Relaxed surfaces of SrLa2Mn3Sn3 (P4/nmm)

Miller indices refer to the conventional cell with roughly a = 4.5 Å, c = 23.5 Å. A slab's termination, or an adsorbate's site, needn't be the most stable one. Unless it was free, the lattice is the bulk crystal's, which may come from another functional.

A (001) slab (4 La, 6 Mn, 6 Sn and 2 Sr atoms), relaxed in r2SCAN:
18
Lattice="4.5475 0 0 0 4.5475 0 0 0 36.4206" pbc="T T F"
Sr 3.411 3.411 7.862
Sn 1.137 1.137 8.77
Mn 3.411 1.137 10.437
Mn 1.137 3.411 10.438
Sn 3.411 3.411 12.125
La 1.137 1.137 13.084
La 3.411 3.411 15.549
Sn 1.137 1.137 16.519
Mn 3.411 1.137 18.21
Mn 1.137 3.411 18.21
Sn 3.411 3.411 19.902
La 1.137 1.137 20.872
La 3.411 3.411 23.337
Sn 1.137 1.137 24.296
Mn 3.411 1.137 25.983
Mn 1.137 3.411 25.983
Sn 3.411 3.411 27.651
Sr 1.137 1.137 28.559
